Relaxed structures: P6/mmm YSi2(10-10) on Fm-3m Au(110)

3 cells of YSi2(10-10) on 4 of Au(110), with [1-210] along [001]; the film is strained by +1.1% and −2.5% in the plane and +0.3% along its normal. The learned potential PET-MAD placed the film on the substrate, for up to three pairs of terminations. DFT then relaxed up to 6 Å on each side of the interface, with the rest of the substrate held and the rest of the film rigid, and the same atoms of each slab alone.

The interface (32 Au, 24 Si and 12 Y atoms), relaxed in r2SCAN+rVV10:
68
Lattice="0 4.1116 0 -11.6294 0 0 0 0 38.4" pbc="T T F"
Au -10.17 2.052 6.988
Au -7.262 2.052 6.988
Au -4.355 2.052 6.988
Au -1.448 2.052 6.988
Au -11.625 4.108 8.247
Au -8.717 4.108 8.247
Au -5.81 4.108 8.247
Au -2.903 4.108 8.247
Au -10.172 2.054 9.831
Au -7.264 2.054 9.831
Au -4.357 2.054 9.831
Au -1.45 2.054 9.831
Au -11.628 0.001 11.245
Au -8.72 0.001 11.245
Au -5.813 0.001 11.245
Au -2.906 0.001 11.245
Au -4.372 2.058 12.649
Au -1.441 2.058 12.649
Au -10.142 2.059 12.728
Au -7.3 2.059 12.728
Au -11.541 0.004 14.144
Au -5.901 0.005 14.145
Au -2.906 0.005 14.153
Au -8.721 0.005 14.265
Au -4.404 2.062 15.42
Au -1.408 2.061 15.421
Au -10.174 2.062 15.77
Au -7.268 2.062 15.77
Au -5.544 0.008 17.096
Au -0.267 0.007 17.096
Au -8.72 0.008 17.245
Au -2.907 2.063 17.668
Si -5.206 2.065 18.453
Si -0.607 2.064 18.452
Si -8.722 2.064 18.563
Y -2.906 0.009 19.827
Y -10.607 0.009 19.882
Y -6.834 0.01 19.882
Si -4.856 2.066 20.841
Si -0.955 2.066 20.84
Si -8.721 2.066 20.897
Si -8.721 0.012 22.095
Si -4.839 0.012 22.06
Si -0.973 0.012 22.06
Y -2.906 2.07 23.241
Y -10.666 2.069 23.254
Y -6.776 2.07 23.254
Si -8.721 0.015 24.379
Si -4.844 0.015 24.379
Si -0.968 0.015 24.379
Si -8.721 2.071 25.551
Si -4.844 2.071 25.551
Si -0.968 2.071 25.551
Y -10.66 0.014 26.672
Y -6.783 0.014 26.672
Y -2.907 0.014 26.672
Si -8.719 2.068 27.876
Si -4.843 2.068 27.876
Si -0.966 2.068 27.876
Si -8.72 0.013 29.069
Si -4.844 0.013 29.069
Si -0.967 0.013 29.069
Y -10.659 2.071 30.272
Y -6.782 2.071 30.272
Y -2.906 2.071 30.272
Si -8.721 0.013 31.352
Si -4.845 0.013 31.352
Si -0.968 0.013 31.352

The strained slab of P6/mmm YSi2(10-10) alone (24 Si and 12 Y atoms), relaxed in r2SCAN+rVV10:
36
Lattice="0 4.1116 0 -11.6294 0 0 0 0 25.92" pbc="T T F"
Si -8.718 2.079 6.646
Si -4.841 2.079 6.646
Si -0.965 2.079 6.646
Y -10.656 0.023 7.756
Y -6.779 0.023 7.756
Y -2.903 0.023 7.756
Si -8.718 2.079 8.917
Si -4.841 2.079 8.918
Si -0.965 2.079 8.918
Si -8.717 0.023 10.08
Si -4.841 0.023 10.08
Si -0.964 0.023 10.08
Y -10.655 2.079 11.277
Y -6.779 2.079 11.277
Y -2.902 2.079 11.277
Si -8.717 0.023 12.375
Si -4.841 0.023 12.375
Si -0.964 0.023 12.375
Si -8.717 2.079 13.547
Si -4.841 2.079 13.547
Si -0.964 2.079 13.547
Y -10.656 0.022 14.668
Y -6.78 0.022 14.668
Y -2.903 0.022 14.668
Si -8.716 2.076 15.872
Si -4.839 2.076 15.872
Si -0.963 2.076 15.872
Si -8.717 0.021 17.065
Si -4.84 0.021 17.065
Si -0.964 0.021 17.065
Y -10.655 2.079 18.267
Y -6.779 2.079 18.267
Y -2.902 2.079 18.267
Si -8.718 0.021 19.348
Si -4.841 0.021 19.348
Si -0.965 0.021 19.348
